Relaxed structures from a DFT study of gaseous MoF5Cl; name: chloropentafluoromolybdenum

They can include metastable forms and fragments. An ion may have rearranged or come apart. Learned potentials proposed many of the starting structures.

The cation of MoF5Cl (1 Cl, 5 F and 1 Mo atoms, charge +1, doublet), relaxed in ωB97X-D3(BJ):
7
pbc="F F F"
Mo -0.28 0.053 -0.17
F 0.811 1.34 -0.755
F 0.525 -1.062 -1.31
F -0.628 1.08 1.249
F -1.756 0.333 -1.071
F -0.672 -1.367 0.84
Cl 2 -0.378 1.218

The anion of MoF5Cl (1 Cl, 5 F and 1 Mo atoms, charge -1, doublet), relaxed in ωB97X-D3(BJ):
7
pbc="F F F"
Mo -0.053 -0.002 -0.023
F 0.352 1.434 -1.105
F 0.517 -1.188 -1.387
F -0.681 1.185 1.317
F -1.802 -0.057 -0.746
F -0.456 -1.44 1.058
Cl 2.123 0.068 0.886
